Relaxed point defects in Zn2Ti3O8 (P63mc)

Each is one defect in a periodic cell, named by the atoms that it adds and removes. Nearby atoms may have rearranged, and its site needn't be the most stable one. Unless it was free, the lattice is the bulk crystal's, which may come from another functional.

One O vacancy (O47Ti18Zn12), relaxed in HSE06:
77
Lattice="8.8603 5.1155 0 -8.8603 5.1155 0 11.8137 0 9.3988" pbc="T T T"
Zn -0.032 3.416 -0.001
O 1.621 2.507 0.434
O 4.428 7.622 0.403
O -1.438 7.693 0.399
O 4.319 2.391 0.488
O -5.896 5.294 0.519
O 5.826 5.392 0.473
O 1.205 7.607 0.48
O -1.685 2.573 0.575
O 8.749 5.146 0.633
O -0.103 5.29 0.555
O 2.889 5.184 0.651
O -2.869 5.07 0.768
Ti -3.252 3.337 1.417
Ti -1.539 6.257 1.401
Ti 1.443 0.83 1.612
Ti 2.871 3.383 1.608
Ti 4.308 5.841 1.689
Ti 1.472 5.887 1.695
Ti -4.416 6.003 1.738
Ti 7.411 5.984 1.668
Ti 0.074 8.684 1.679
O 5.931 1.661 2.599
O 1.359 4.331 2.632
O 4.373 4.306 2.6
O 7.38 4.344 2.568
O 2.89 6.759 2.593
O 8.787 6.808 2.59
O -0.12 6.85 2.63
O 5.811 6.899 2.631
O 4.484 9.383 2.595
O 2.991 1.651 2.735
O 10.26 4.232 2.678
Zn 5.926 3.423 3.638
Zn 2.968 8.506 3.656
Zn 0.223 3.232 3.789
Zn 0 6.801 4.632
Zn 5.917 6.831 4.639
Zn 11.857 6.772 4.708
O 7.556 7.782 5.14
O 7.243 2.642 5.201
O 10.471 2.632 5.231
O 4.602 2.654 5.188
O 0.042 4.919 5.184
O 5.941 4.95 5.194
O 11.832 4.905 5.24
O 4.272 7.737 5.209
O 2.956 5.118 5.35
O 14.767 5.107 5.322
O 10.239 7.7 5.282
O 8.89 5.113 5.386
Ti 6.034 1.657 6.318
Ti 10.258 4.143 6.341
Ti 4.357 4.193 6.294
Ti 7.384 4.369 6.329
Ti 7.302 9.294 6.279
Ti 1.482 4.377 6.367
Ti 13.294 4.356 6.352
Ti 8.999 6.743 6.439
Ti 3.093 6.765 6.357
O 14.778 3.442 7.236
O 16.224 5.909 7.225
O 10.413 0.827 7.295
O 5.907 3.405 7.339
O 8.84 3.443 7.289
O 4.42 5.911 7.264
O 10.318 5.908 7.337
O 13.372 5.948 7.265
O 7.45 5.952 7.276
O 11.826 8.585 7.261
O 11.825 3.393 7.378
O 8.853 8.532 7.352
Zn 8.856 1.658 8.309
Zn 11.887 6.84 8.315
Zn 5.925 6.817 8.384
Zn 5.728 3.464 9.329
Zn 17.572 3.545 9.348

Mn in place of one Ti atom (MnO48Ti17Zn12, charge +3, atomic moments summing to 3.8 μB), loosely relaxed in r2SCAN:
78
Lattice="-8.8744 -5.1236 0 0 -10.2472 0 -5.9162 0 9.3368" pbc="T T T"
O -8.865 -10.038 0.446
O -7.222 -12.893 0.455
O -2.95 -10.05 0.469
O -7.56 -7.775 0.457
O -4.263 -7.784 0.457
O -1.624 -7.767 0.469
O -5.912 -4.946 0.48
O -4.597 -2.657 0.479
O -1.328 -2.64 0.481
O -5.918 -10.238 0.617
O -8.88 -5.101 0.626
O -2.965 -5.102 0.624
Ti -5.939 -11.896 1.626
Ti -7.353 -9.409 1.644
Ti -1.435 -9.387 1.646
Ti -8.901 -6.766 1.627
Ti -2.961 -6.767 1.618
Ti -7.437 -4.287 1.634
Ti -1.542 -4.256 1.641
Ti -4.484 -9.41 1.651
Ti -4.407 -4.292 1.657
O -10.357 -11.075 2.521
O -4.468 -11.081 2.543
O -7.422 -5.96 2.536
O -8.87 -13.668 2.576
O -7.382 -11.072 2.56
O -5.916 -8.566 2.56
O -4.402 -5.964 2.564
O -10.325 -5.936 2.564
O -2.967 -3.445 2.581
O -8.873 -8.531 2.653
O -2.954 -8.527 2.66
O -5.927 -3.408 2.66
Zn -5.928 -6.831 3.612
Zn -2.962 -1.681 3.611
Zn -8.901 -11.933 3.656
Zn -8.861 -8.567 4.646
Zn -5.96 -3.399 4.648
Zn -11.819 -13.669 4.655
O -10.488 -7.618 5.15
O -11.84 -5.326 5.148
O -10.23 -12.652 5.198
O -7.586 -12.718 5.154
O -8.93 -10.463 5.161
O -7.23 -7.597 5.15
O -4.573 -7.618 5.167
O -5.887 -5.296 5.15
O -4.279 -2.521 5.15
O -11.776 -10.313 5.297
O -5.922 -10.273 5.311
O -8.873 -5.129 5.307
Ti -11.848 -8.582 6.195
Ti -4.446 -5.936 6.231
Mn -10.421 -11.122 6.344
Ti -7.375 -11.085 6.33
Ti -5.905 -8.584 6.287
Ti -10.34 -5.964 6.29
Ti -7.461 -5.996 6.314
Ti -8.869 -3.461 6.328
Ti -4.475 -0.836 6.326
O -13.338 -14.559 7.246
O -11.737 -11.902 7.229
O -10.327 -9.538 7.168
O -13.226 -9.443 7.227
O -7.377 -9.415 7.216
O -8.875 -6.811 7.244
O -10.341 -4.294 7.218
O -7.423 -4.286 7.235
O -5.931 -1.696 7.242
O -8.927 -11.943 7.331
O -11.823 -6.876 7.319
O -5.894 -6.834 7.323
Zn -11.815 -13.689 8.316
Zn -8.861 -8.559 8.309
Zn -5.896 -3.432 8.295
Zn -14.776 -11.944 9.321
Zn -8.885 -11.943 9.328
Zn -11.82 -6.839 9.32

Mn in place of one Ti atom (MnO48Ti17Zn12, charge +1, atomic moments summing to 2 μB), loosely relaxed in r2SCAN:
78
Lattice="-8.8744 -5.1236 0 0 -10.2472 0 -5.9162 0 9.3368" pbc="T T T"
Zn -8.871 -11.954 0.005
Zn -2.967 -11.953 0.004
O -7.233 -12.901 0.466
O -8.876 -10.064 0.473
O -2.958 -10.07 0.485
O -7.553 -7.775 0.477
O -4.28 -7.79 0.465
O -1.632 -7.775 0.484
O -5.918 -4.951 0.488
O -4.594 -2.658 0.491
O -1.329 -2.652 0.479
O -5.916 -10.254 0.613
O -8.876 -5.121 0.618
O -2.968 -5.121 0.62
Ti -5.923 -11.916 1.628
Ti -7.365 -9.417 1.615
Ti -4.47 -9.415 1.629
Ti -1.441 -9.407 1.629
Ti -8.876 -6.79 1.621
Ti -2.956 -6.789 1.622
Ti -7.433 -4.29 1.626
Ti -4.407 -4.293 1.636
Ti -1.519 -4.284 1.624
O -8.875 -13.7 2.568
O -10.396 -11.078 2.55
O -7.364 -11.08 2.561
O -4.483 -11.081 2.564
O -5.918 -8.588 2.556
O -10.309 -5.953 2.564
O -7.437 -5.954 2.563
O -4.4 -5.964 2.566
O -2.959 -3.462 2.572
O -8.872 -8.543 2.661
O -2.959 -8.542 2.668
O -5.924 -3.418 2.668
Zn -8.9 -11.934 3.627
Zn -5.927 -6.845 3.591
Zn -2.955 -1.69 3.588
Zn -5.956 -3.395 4.648
Zn -11.815 -13.664 4.656
Zn -8.86 -8.557 4.652
O -7.223 -7.585 5.148
O -11.834 -5.32 5.146
O -4.278 -2.511 5.149
O -10.225 -12.653 5.191
O -7.575 -12.713 5.158
O -8.924 -10.439 5.179
O -10.489 -7.612 5.156
O -4.567 -7.605 5.168
O -5.88 -5.287 5.156
O -11.778 -10.291 5.293
O -5.922 -10.25 5.296
O -8.872 -5.117 5.297
Ti -11.85 -8.572 6.203
Ti -4.437 -5.938 6.228
Mn -10.408 -11.106 6.33
Ti -7.39 -11.063 6.297
Ti -5.914 -8.574 6.302
Ti -7.463 -5.976 6.317
Ti -10.344 -5.945 6.293
Ti -8.865 -3.446 6.312
Ti -4.491 -0.83 6.326
O -13.342 -14.551 7.238
O -11.739 -11.888 7.221
O -10.346 -9.525 7.183
O -13.223 -9.434 7.232
O -7.359 -9.402 7.227
O -8.875 -6.797 7.233
O -10.331 -4.29 7.221
O -7.436 -4.286 7.234
O -5.932 -1.674 7.225
O -8.924 -11.929 7.327
O -11.825 -6.861 7.318
O -5.89 -6.824 7.325
Zn -11.813 -13.674 8.318
Zn -8.863 -8.554 8.314
Zn -5.897 -3.424 8.297
Zn -11.829 -6.836 9.335

Mn in place of one Ti atom (MnO48Ti17Zn12, charge -1, atomic moments summing to 3.9 μB), loosely relaxed in r2SCAN:
78
Lattice="-8.8744 -5.1236 0 0 -10.2472 0 -5.9162 0 9.3368" pbc="T T T"
O -7.257 -12.907 0.511
O -8.879 -10.066 0.472
O -2.963 -10.066 0.489
O -7.558 -7.772 0.473
O -4.285 -7.773 0.487
O -1.64 -7.777 0.484
O -5.926 -4.948 0.493
O -4.596 -2.653 0.492
O -1.339 -2.646 0.47
O -5.92 -10.248 0.614
O -8.879 -5.116 0.619
O -2.97 -5.123 0.611
Ti -5.92 -11.915 1.625
Ti -7.365 -9.414 1.617
Ti -4.477 -9.409 1.627
Ti -1.453 -9.415 1.628
Ti -8.88 -6.789 1.612
Ti -2.962 -6.789 1.628
Ti -7.436 -4.286 1.65
Ti -4.408 -4.287 1.63
Ti -1.519 -4.282 1.61
O -10.394 -11.075 2.543
O -8.888 -13.711 2.575
O -7.362 -11.076 2.55
O -4.482 -11.076 2.561
O -5.925 -8.579 2.554
O -8.882 -8.535 2.644
O -10.32 -5.96 2.555
O -7.441 -5.964 2.559
O -4.398 -5.953 2.564
O -2.959 -3.462 2.557
O -2.965 -8.54 2.666
O -5.918 -3.418 2.672
Zn -8.893 -11.943 3.638
Zn -5.914 -6.826 3.65
Zn -2.966 -1.707 3.642
Zn -11.832 -13.663 4.688
Zn -8.864 -8.527 4.66
Zn -5.899 -3.426 4.696
O -8.772 -10.406 5.074
O -10.501 -7.593 5.138
O -7.234 -7.595 5.148
O -4.595 -7.601 5.149
O -5.926 -5.308 5.147
O -7.547 -2.49 5.143
O -4.273 -2.465 5.136
O -10.199 -12.726 5.152
O -11.824 -5.301 5.152
O -11.777 -10.288 5.317
O -5.898 -10.243 5.273
O -8.878 -5.118 5.282
Ti -7.386 -11.048 6.227
Mn -10.353 -11.097 6.304
Ti -11.772 -8.641 6.303
Ti -5.9 -8.588 6.298
Ti -10.314 -5.964 6.298
Ti -7.41 -5.931 6.275
Ti -8.899 -3.437 6.284
Ti -4.48 -0.881 6.298
Ti -4.344 -6.006 6.366
O -13.364 -14.56 7.237
O -13.268 -9.407 7.218
O -7.349 -9.419 7.225
O -8.872 -6.783 7.223
O -10.313 -4.298 7.239
O -7.441 -4.289 7.232
O -5.92 -1.67 7.212
O -11.944 -11.96 7.325
O -8.891 -11.937 7.31
O -10.382 -9.396 7.258
O -11.825 -6.832 7.332
O -5.935 -6.84 7.339
Zn -11.846 -13.696 8.287
Zn -8.865 -8.536 8.265
Zn -5.913 -3.414 8.254
Zn -8.891 -11.944 9.3
Zn -11.833 -6.832 9.322
Zn -5.919 -6.834 9.327

Mn in place of one Ti atom (MnO128Ti47Zn32, atomic moments summing to 2.9 μB), loosely relaxed in r2SCAN:
208
Lattice="0 -10.2472 -9.3368 0 -10.2472 9.3368 -11.8325 0 -9.3368" pbc="T T T"
O -11.829 -10.243 -18.062
Ti -11.828 -11.912 -17.056
O -10.391 -11.08 -16.114
Zn -11.825 -13.664 -14.009
Zn -8.878 -8.533 -14.005
O -11.823 -15.552 -13.52
O -10.194 -12.715 -13.523
O -8.873 -10.423 -13.521
O -10.518 -7.594 -13.516
O -5.909 -10.258 -13.395
Ti -8.866 -13.708 -12.382
Ti -10.387 -11.077 -12.385
Ti -7.352 -11.085 -12.383
Ti -5.903 -8.596 -12.38
Ti -10.327 -5.952 -12.37
O -11.826 -11.91 -11.451
O -10.305 -14.543 -11.445
O -5.912 -11.923 -11.447
O -10.399 -9.405 -11.44
O -7.349 -9.422 -11.445
O -4.466 -9.434 -11.445
O -8.888 -6.79 -11.444
O -10.309 -4.294 -11.44
O -11.823 -17.083 -11.343
O -8.873 -11.954 -11.346
Zn -11.824 -13.663 -10.389
Zn -5.895 -13.676 -10.392
Zn -8.865 -8.542 -10.385
Zn -11.827 -17.082 -9.339
Zn -8.868 -11.958 -9.341
Zn -2.954 -11.958 -9.341
Zn -5.911 -6.835 -9.34
O -10.194 -18.023 -8.85
O -11.826 -15.193 -8.855
O -5.911 -15.195 -8.853
O -10.505 -12.899 -8.854
O -7.235 -12.902 -8.856
O -4.589 -12.902 -8.856
O -8.872 -10.069 -8.855
O -2.956 -10.071 -8.851
O -10.199 -7.773 -8.861
O -7.549 -7.776 -8.858
O -4.277 -7.778 -8.856
O -5.913 -4.946 -8.855
O -10.505 -2.652 -8.855
O -11.826 -4.947 -8.85
O -8.874 -15.373 -8.722
O -11.83 -10.248 -8.725
O -5.913 -10.247 -8.724
O -8.871 -5.122 -8.726
Ti -10.388 -19.661 -7.708
Ti -8.873 -17.035 -7.707
Ti -10.315 -14.538 -7.711
Ti -7.428 -14.538 -7.714
Ti -4.396 -14.54 -7.711
Ti -11.829 -11.913 -7.711
Ti -5.915 -11.914 -7.716
Ti -10.389 -9.412 -7.715
Ti -7.357 -9.415 -7.713
Ti -4.471 -9.414 -7.709
Ti -1.441 -9.416 -7.713
Ti -8.873 -6.787 -7.716
Ti -2.954 -6.789 -7.716
Ti -10.313 -4.29 -7.713
Ti -7.428 -4.291 -7.711
O -10.315 -16.201 -6.768
O -7.431 -16.203 -6.775
O -4.395 -16.205 -6.775
O -8.871 -13.707 -6.777
O -2.954 -13.708 -6.776
O -10.39 -11.077 -6.777
O -7.356 -11.08 -6.779
O -4.475 -11.081 -6.777
O -1.438 -11.083 -6.78
O -11.829 -8.586 -6.775
O -5.916 -8.583 -6.778
O -0.001 -8.586 -6.769
O -10.31 -5.955 -6.776
O -7.432 -5.956 -6.779
O -4.394 -5.956 -6.779
O -8.87 -3.459 -6.777
O -8.873 -18.786 -6.671
O -11.829 -13.665 -6.672
O -5.914 -13.663 -6.675
O -8.874 -8.537 -6.678
O -2.954 -8.539 -6.672
O -11.829 -3.413 -6.676
O -5.913 -3.415 -6.676
Zn -5.913 -17.083 -5.717
Zn -8.872 -11.957 -5.719
Zn -2.953 -11.956 -5.719
Zn -11.825 -6.834 -5.717
Zn -5.91 -6.831 -5.716
Zn -0.008 -6.831 -5.712
Zn -8.87 -1.707 -5.719
Zn -5.908 -13.664 -4.672
Zn -8.865 -8.541 -4.672
Zn -2.954 -8.528 -4.665
Zn -5.904 -3.42 -4.67
O -7.236 -17.85 -4.184
O -4.588 -17.847 -4.185
O -5.919 -15.553 -4.184
O -10.195 -12.727 -4.187
O -7.546 -12.722 -4.185
O -4.275 -12.718 -4.187
O -1.629 -12.719 -4.187
O -8.871 -10.43 -4.184
O -2.952 -10.421 -4.187
O -10.501 -7.599 -4.184
O -7.233 -7.595 -4.184
O -4.592 -7.603 -4.187
O -1.339 -7.556 -4.169
O -5.891 -5.308 -4.188
O -0.039 -5.309 -4.167
O -7.545 -2.474 -4.187
O -4.264 -2.487 -4.191
O -8.886 -15.378 -4.057
O -2.954 -15.374 -4.056
O -11.826 -10.251 -4.054
O -5.91 -10.249 -4.056
O 0 -10.232 -4.059
O -2.887 -5.165 -4.054
O -8.861 -5.123 -4.057
Mn -1.485 -5.978 -3.073
Ti -7.435 -16.215 -3.047
Ti -4.398 -16.207 -3.044
Ti -1.509 -16.206 -3.044
Ti -8.867 -13.708 -3.048
Ti -2.953 -13.709 -3.045
Ti -10.388 -11.086 -3.041
Ti -7.353 -11.079 -3.044
Ti -4.469 -11.079 -3.043
Ti -1.44 -11.08 -3.047
Ti -11.825 -8.587 -3.042
Ti -5.908 -8.583 -3.044
Ti -0.002 -8.578 -3.033
Ti -10.301 -5.961 -3.044
Ti -7.409 -5.953 -3.048
Ti -4.354 -5.974 -3.041
Ti -2.914 -3.492 -3.042
Ti -4.466 -0.858 -3.048
O -2.954 -17.037 -2.11
O -7.432 -14.55 -2.112
O -4.395 -14.542 -2.109
O -1.512 -14.541 -2.109
O -11.828 -11.923 -2.107
O -5.911 -11.913 -2.11
O -10.386 -9.423 -2.104
O -7.351 -9.418 -2.106
O -4.466 -9.416 -2.105
O -1.437 -9.42 -2.105
O -8.856 -6.787 -2.11
O -2.901 -6.775 -2.119
O -7.423 -4.292 -2.108
O -4.377 -4.307 -2.121
O -1.501 -4.349 -2.115
O -5.915 -17.087 -2.008
O -8.868 -11.962 -2.008
O -2.951 -11.958 -2.008
O -5.891 -6.837 -2.006
O -0.036 -6.813 -2.026
O -2.94 -1.728 -2.006
Zn -2.953 -18.79 -1.051
Zn -5.912 -13.665 -1.052
Zn -2.942 -8.526 -1.054
Zn -0.002 -3.436 -1.053
Zn -8.868 -8.538 -1.049
Zn -8.869 -11.958 -0.003
Zn -2.952 -11.957 -0.004
Zn -5.912 -6.835 -0.002
Zn -0.004 -6.828 -0.017
O -1.63 -18.025 0.48
O -7.235 -12.9 0.48
O -4.589 -12.899 0.48
O -1.317 -12.9 0.481
O -8.872 -10.069 0.486
O -2.953 -10.07 0.485
O -7.549 -7.774 0.486
O -4.274 -7.774 0.478
O -1.628 -7.778 0.485
O -1.32 -2.656 0.478
O -2.955 -15.371 0.61
O -5.915 -10.247 0.611
O -2.954 -5.124 0.615
Ti -4.398 -14.538 1.621
Ti -1.512 -14.539 1.622
Ti -5.913 -11.912 1.623
Ti -7.356 -9.414 1.625
Ti -4.469 -9.415 1.62
Ti -1.441 -9.417 1.625
Ti -2.953 -6.789 1.625
Ti -1.511 -4.293 1.626
O -1.513 -16.205 2.554
O -2.954 -13.71 2.558
O -7.354 -11.079 2.56
O -4.473 -11.079 2.558
O -1.439 -11.082 2.561
O -5.911 -8.584 2.557
O -1.513 -5.957 2.562
O -2.957 -8.54 2.662
Zn -2.956 -11.96 3.621
Zn 0 -13.67 4.67
Zn -2.951 -8.543 4.666
O -1.624 -12.72 5.151
O -2.952 -10.431 5.155
O -1.316 -7.598 5.152
Ti -1.438 -11.084 6.296
O -1.433 -9.42 7.232

N in place of one O atom (NO47Ti18Zn12, charge +1), loosely relaxed in r2SCAN:
78
Lattice="-8.8744 -5.1236 0 0 -10.2472 0 -5.9162 0 9.3368" pbc="T T T"
O -8.804 -9.988 0.401
O -4.22 -7.774 0.416
O -1.336 -2.651 0.443
O -7.198 -12.905 0.489
O -2.83 -9.944 0.474
O -7.533 -7.728 0.46
O -5.897 -4.937 0.498
O -4.54 -2.609 0.498
O -5.889 -10.248 0.595
O -3.035 -5.111 0.609
O -8.904 -5.076 0.66
O -1.326 -7.269 1.065
Ti -1.503 -4.311 1.499
Ti -5.936 -11.897 1.64
Ti -4.441 -9.45 1.607
Ti -7.336 -9.386 1.61
Ti -8.839 -6.804 1.557
Ti -7.401 -4.312 1.646
Ti -4.376 -4.176 1.6
Ti -3.196 -6.757 1.707
Ti -1.415 -9.438 1.843
N -10.235 -11.427 2.205
O -4.422 -11.08 2.529
O -5.868 -8.551 2.499
O -7.43 -5.997 2.534
O -7.325 -11.038 2.564
O -8.874 -8.566 2.617
O -10.3 -5.962 2.615
O -2.865 -3.512 2.576
O -8.784 -13.82 2.707
O -3.003 -8.552 2.692
O -4.453 -5.86 2.657
O -5.9 -3.376 2.665
Zn -8.881 -11.979 3.621
Zn -5.965 -6.848 3.645
Zn -2.957 -1.758 3.641
Zn -8.901 -8.558 4.624
Zn -3.005 -8.567 4.698
Zn -5.952 -3.427 4.666
O -8.92 -10.447 5.12
O -7.277 -7.61 5.144
O -4.636 -7.613 5.138
O -4.308 -2.484 5.135
O -10.239 -12.75 5.17
O -7.584 -12.727 5.154
O -11.861 -10.277 5.249
O -10.522 -7.616 5.155
O -11.852 -5.327 5.161
O -5.965 -5.312 5.152
O -5.948 -10.253 5.273
O -8.908 -5.144 5.298
Ti -4.436 -5.969 6.246
Ti -10.435 -11.125 6.28
Ti -7.401 -11.087 6.265
Ti -11.865 -8.602 6.267
Ti -5.956 -8.597 6.291
Ti -10.348 -5.98 6.304
Ti -7.471 -5.974 6.295
Ti -8.904 -3.476 6.312
Ti -4.503 -0.842 6.288
O -13.388 -14.555 7.228
O -11.886 -11.93 7.219
O -10.458 -9.459 7.222
O -13.302 -9.433 7.192
O -7.402 -9.416 7.228
O -10.343 -4.312 7.243
O -7.466 -4.308 7.232
O -5.955 -1.665 7.214
O -8.905 -11.95 7.327
O -11.863 -6.855 7.323
O -5.947 -6.851 7.324
O -8.896 -6.815 7.254
Zn -8.979 -8.601 8.196
Zn -5.917 -3.402 8.223
Zn -11.85 -13.682 8.276
Zn -14.604 -11.844 9.24
Zn -8.839 -11.856 9.313
Zn -11.798 -6.807 9.306

N in place of one O atom (NO47Ti18Zn12, charge +3), loosely relaxed in r2SCAN:
78
Lattice="-8.8744 -5.1236 0 0 -10.2472 0 -5.9162 0 9.3368" pbc="T T T"
Zn -2.974 -11.944 0.039
O -7.269 -12.889 0.489
O -8.882 -10.083 0.495
O -2.974 -10.056 0.49
O -7.548 -7.762 0.513
O -4.315 -7.767 0.456
O -1.646 -7.765 0.482
O -5.955 -4.933 0.484
O -4.624 -2.63 0.475
O -1.325 -2.637 0.467
O -5.955 -10.242 0.633
O -8.888 -5.112 0.628
O -2.979 -5.104 0.565
Ti -5.93 -11.907 1.619
Ti -4.489 -9.415 1.614
Ti -1.463 -9.396 1.613
Ti -8.883 -6.769 1.645
Ti -2.991 -6.776 1.588
Ti -4.425 -4.291 1.556
Ti -1.552 -4.26 1.602
Ti -7.376 -9.422 1.691
Ti -7.455 -4.273 1.657
O -10.461 -11.041 2.549
O -4.409 -5.936 2.529
O -2.986 -3.46 2.533
O -8.89 -13.688 2.595
O -7.37 -11.087 2.616
O -4.49 -11.069 2.56
O -5.926 -8.597 2.59
O -2.976 -8.513 2.643
O -10.319 -5.936 2.573
O -7.453 -5.943 2.589
O -8.906 -8.543 2.661
O -5.931 -3.409 2.661
Zn -8.987 -11.895 3.478
Zn -5.885 -6.845 3.517
Zn -2.936 -1.722 3.508
Zn -8.906 -8.585 4.605
Zn -2.921 -8.477 4.585
Zn -5.716 -3.527 4.553
O -10.108 -12.718 5.116
O -8.83 -10.493 5.119
O -7.288 -7.619 5.146
O -5.881 -5.389 5.078
O -11.831 -5.233 5.145
O -4.186 -2.447 5.07
O -10.457 -7.56 5.18
O -4.585 -7.647 5.18
O -11.835 -10.237 5.275
O -5.97 -10.241 5.325
O -8.9 -5.071 5.332
Ti -7.413 -6.053 6.088
N -6.851 -2.879 6.07
Ti -4.373 -0.788 6.083
Ti -10.443 -11.043 6.341
Ti -11.851 -8.564 6.286
Ti -5.808 -8.574 6.325
Ti -10.269 -6.046 6.331
Ti -4.415 -5.948 6.288
Ti -7.488 -10.886 6.38
Ti -9.104 -3.432 6.385
O -6.133 -1.982 6.948
O -7.26 -3.944 6.956
O -11.84 -11.929 7.206
O -13.284 -9.399 7.194
O -10.377 -9.392 7.203
O -13.379 -14.614 7.258
O -8.936 -11.912 7.347
O -7.37 -9.371 7.309
O -11.881 -6.811 7.292
O -5.943 -6.796 7.292
O -8.816 -6.72 7.255
O -10.358 -4.293 7.311
Zn -11.911 -13.663 8.348
Zn -8.899 -8.481 8.344
Zn -5.792 -3.48 8.461
Zn -11.862 -6.81 9.327
Zn -5.938 -6.83 9.326

N in place of one O atom (NO47Ti18Zn12, atomic moments summing to 0.7 μB), loosely relaxed in r2SCAN:
78
Lattice="-8.8744 -5.1236 0 0 -10.2472 0 -5.9162 0 9.3368" pbc="T T T"
O -4.306 -7.806 0.447
O -1.306 -2.619 0.445
O -7.234 -12.905 0.479
O -8.889 -10.087 0.508
O -2.944 -10.058 0.468
O -7.553 -7.793 0.468
O -1.626 -7.754 0.506
O -5.908 -4.953 0.483
O -4.581 -2.655 0.484
O -5.928 -10.255 0.618
O -8.873 -5.111 0.616
O -2.978 -5.112 0.595
Ti -5.916 -11.91 1.628
Ti -7.373 -9.411 1.649
Ti -4.475 -9.414 1.61
Ti -1.457 -9.411 1.647
Ti -8.865 -6.785 1.605
Ti -2.997 -6.79 1.581
Ti -7.437 -4.284 1.632
Ti -4.422 -4.284 1.607
Ti -1.534 -4.249 1.589
O -4.463 -11.086 2.544
O -7.42 -5.962 2.543
O -8.867 -13.728 2.581
N -10.342 -11.107 2.578
O -7.333 -11.078 2.58
O -5.913 -8.584 2.556
O -10.311 -5.96 2.554
O -4.377 -5.958 2.568
O -2.947 -3.475 2.569
O -2.974 -8.56 2.658
O -8.866 -8.517 2.659
O -5.911 -3.422 2.665
Zn -8.879 -11.953 3.635
Zn -5.912 -6.828 3.617
Zn -2.956 -1.71 3.617
Zn -8.873 -8.531 4.657
Zn -2.96 -8.537 4.656
Zn -5.922 -3.411 4.667
O -7.563 -12.712 5.144
O -10.51 -7.594 5.148
O -7.239 -7.589 5.149
O -4.592 -7.589 5.145
O -11.828 -5.301 5.147
O -5.92 -5.3 5.148
O -4.283 -2.467 5.141
O -10.213 -12.721 5.185
O -8.878 -10.408 5.181
O -11.829 -10.251 5.278
O -5.92 -10.238 5.277
O -8.877 -5.12 5.286
Ti -10.396 -11.086 6.309
Ti -7.367 -11.066 6.293
Ti -11.826 -8.58 6.286
Ti -5.91 -8.574 6.29
Ti -10.326 -5.952 6.299
Ti -7.437 -5.958 6.29
Ti -4.409 -5.949 6.291
Ti -8.873 -3.456 6.299
Ti -4.479 -0.836 6.28
O -13.352 -14.538 7.222
O -11.847 -11.899 7.243
O -13.279 -9.409 7.218
O -10.409 -9.412 7.238
O -7.349 -9.407 7.233
O -8.878 -6.787 7.23
O -10.316 -4.293 7.237
O -7.433 -4.291 7.232
O -5.918 -1.659 7.216
O -8.873 -11.951 7.333
O -11.838 -6.828 7.323
O -5.917 -6.826 7.329
Zn -11.839 -13.661 8.282
Zn -8.876 -8.547 8.278
Zn -5.91 -3.404 8.277
Zn -14.778 -11.962 9.322
Zn -8.872 -11.944 9.329
Zn -11.844 -6.838 9.321

N in place of one O atom (NO47Ti18Zn12, charge +2, atomic moments summing to 0.8 μB), loosely relaxed in r2SCAN:
78
Lattice="-8.8744 -5.1236 0 0 -10.2472 0 -5.9162 0 9.3368" pbc="T T T"
Zn -5.912 -6.804 0.017
Zn -2.97 -11.938 0.055
O -8.869 -10.034 0.448
O -7.263 -12.88 0.502
O -2.951 -10.049 0.497
O -4.283 -7.76 0.476
O -1.619 -7.755 0.496
O -7.529 -7.743 0.54
O -5.94 -4.927 0.509
O -4.618 -2.626 0.483
O -1.31 -2.618 0.472
O -5.93 -10.233 0.625
O -2.962 -5.091 0.576
O -8.871 -5.1 0.654
Ti -5.904 -11.888 1.637
Ti -4.478 -9.391 1.618
Ti -1.447 -9.399 1.636
Ti -2.944 -6.762 1.6
Ti -4.406 -4.282 1.592
Ti -1.538 -4.229 1.581
Ti -7.371 -9.416 1.652
Ti -8.851 -6.761 1.686
Ti -7.447 -4.25 1.654
O -10.417 -11.021 2.542
O -4.377 -5.928 2.544
O -2.966 -3.427 2.536
O -8.876 -13.674 2.617
O -7.365 -11.073 2.595
O -4.475 -11.056 2.566
O -5.917 -8.586 2.58
O -10.311 -5.933 2.589
O -7.436 -5.927 2.611
O -8.889 -8.545 2.672
O -2.961 -8.508 2.654
O -5.908 -3.395 2.668
Zn -8.966 -11.887 3.52
Zn -5.855 -6.839 3.529
Zn -2.944 -1.686 3.596
Zn -8.913 -8.687 4.637
Zn -2.973 -8.588 4.613
Zn -5.739 -3.534 4.581
O -10.186 -12.748 5.116
O -7.305 -7.665 5.137
O -4.601 -7.661 5.149
O -5.871 -5.419 5.083
O -4.228 -2.474 5.139
O -8.781 -10.583 5.16
O -10.467 -7.633 5.185
O -11.822 -5.32 5.182
O -11.821 -10.258 5.286
O -5.953 -10.291 5.338
O -8.928 -5.127 5.325
N -7.223 -3.104 5.789
Ti -7.443 -6.098 6.08
Ti -10.404 -11.032 6.335
Ti -11.849 -8.582 6.283
Ti -5.826 -8.598 6.287
Ti -10.305 -6.05 6.331
Ti -4.41 -5.974 6.309
Ti -4.455 -0.852 6.28
Ti -9.178 -3.442 6.356
Ti -7.364 -11.015 6.5
O -7.273 -3.958 6.878
O -13.349 -14.547 7.241
O -11.825 -11.94 7.207
O -13.289 -9.434 7.209
O -10.359 -9.42 7.226
O -8.805 -6.762 7.248
O -7.353 -9.418 7.311
O -11.841 -6.88 7.345
O -5.951 -6.828 7.286
O -10.385 -4.39 7.345
O -5.877 -1.632 7.303
O -8.934 -11.982 7.364
Zn -8.869 -8.49 8.335
Zn -11.885 -13.653 8.351
Zn -5.78 -3.341 8.38
Zn -5.921 -6.8 9.31
